Relaxed structures: Im-3m W(100) on P-6m2 WC(10-10)

4 cells of W(100) on 5 of WC(10-10), with [010] along [1-21-6]; the film is strained by +2.8% and +0.3% in the plane and −1.0% along its normal. The learned potential PET-MAD placed the film on the substrate, for up to three pairs of terminations. DFT then relaxed up to 6 Å on each side of the interface, with the rest of the substrate held and the rest of the film rigid, and the same atoms of each slab alone.

The interface (C25W57), relaxed in r2SCAN+rVV10:
82
Lattice="-5.6658 2.9049 0 -2.8329 -5.8098 0 0 0 38.4" pbc="T T F"
W -5.668 -2.905 7.518
W -2.835 -2.905 7.518
W -5.668 0 7.518
W -2.835 0 7.518
W -0.002 0 7.518
C -4.253 -4.358 8.245
C -7.086 -1.453 8.245
C -4.253 -1.453 8.245
C -1.42 -1.453 8.245
C -4.253 1.452 8.245
W -2.834 -4.357 9.949
W -5.667 -1.452 9.949
W -2.834 -1.452 9.949
W -5.667 1.452 9.949
W -2.834 1.452 9.949
C -7.087 -2.905 10.805
C -4.254 -2.905 10.805
C -1.421 -2.905 10.805
C -4.254 0 10.805
C -1.421 0 10.805
W -5.666 -2.905 12.479
W -2.833 -2.905 12.479
W -5.666 0 12.479
W -2.833 0 12.479
W 0 0 12.479
C -4.249 -4.357 13.318
C -7.082 -1.452 13.318
C -4.249 -1.452 13.318
C -1.416 -1.452 13.318
C -4.249 1.452 13.318
W -2.833 -4.357 14.996
W -2.834 -1.457 14.995
W -5.667 -1.448 14.991
W -2.832 1.449 14.991
W -5.665 1.458 14.995
C -7.078 -2.895 15.827
C -4.254 -2.914 15.827
C -1.417 -2.904 15.843
C -4.25 0.001 15.815
C -1.416 0 15.843
W -8.491 -2.897 17.508
W -5.666 -2.904 17.519
W -2.841 -2.911 17.508
W -5.662 0.006 17.499
W -2.838 -0.004 17.498
C -4.255 -1.45 18.229
C -4.246 1.452 18.23
C -4.321 -4.41 18.372
C -1.417 -1.451 18.385
C -7.012 -1.398 18.372
W -1.839 -2.817 20.044
W -5.172 -1.553 20.039
W -0.993 -0.086 20.045
W -3.325 1.554 20.038
W -4.177 -3.577 21.646
W -7.155 -2.23 21.645
W -2.88 -0.709 21.639
W -5.619 0.712 21.639
W -2.118 -2.9 23.19
W -4.965 -1.455 23.193
W -0.715 -0.001 23.191
W -3.534 1.458 23.192
W -4.25 -3.63 24.745
W -7.083 -2.176 24.745
W -2.836 -0.727 24.744
W -5.663 0.731 24.744
W -2.125 -2.903 26.316
W -4.958 -1.45 26.316
W -0.709 0.002 26.316
W -3.542 1.454 26.316
W -4.249 -3.628 27.837
W -7.082 -2.176 27.837
W -2.833 -0.723 27.837
W -5.666 0.729 27.837
W -2.123 -2.901 29.48
W -4.956 -1.449 29.48
W -0.706 0.004 29.48
W -3.539 1.456 29.48
W -4.242 -3.629 30.836
W -7.075 -2.177 30.836
W -2.826 -0.724 30.836
W -5.658 0.728 30.836

The strained slab of Im-3m W(100) alone (W32), relaxed in r2SCAN+rVV10:
32
Lattice="-5.6658 2.9049 0 -2.8329 -5.8098 0 0 0 24" pbc="T T F"
W -2.392 -2.996 6.658
W -4.715 -1.342 6.658
W -0.468 0.109 6.659
W -3.808 1.36 6.658
W -4.309 -3.637 8.101
W -7.05 -2.152 8.101
W -2.8 -0.7 8.102
W -5.726 0.72 8.102
W -2.154 -2.901 9.684
W -4.956 -1.436 9.684
W -0.706 0.017 9.684
W -3.57 1.456 9.684
W -4.262 -3.62 11.228
W -7.098 -2.168 11.228
W -2.848 -0.716 11.228
W -5.678 0.737 11.228
W -2.139 -2.894 12.811
W -4.971 -1.442 12.811
W -0.722 0.011 12.811
W -3.555 1.463 12.811
W -4.262 -3.619 14.331
W -7.095 -2.167 14.331
W -2.846 -0.714 14.331
W -5.679 0.738 14.331
W -2.136 -2.892 15.975
W -4.969 -1.44 15.975
W -0.719 0.013 15.975
W -3.552 1.465 15.975
W -4.255 -3.62 17.331
W -7.088 -2.168 17.331
W -2.839 -0.715 17.331
W -5.672 0.737 17.331
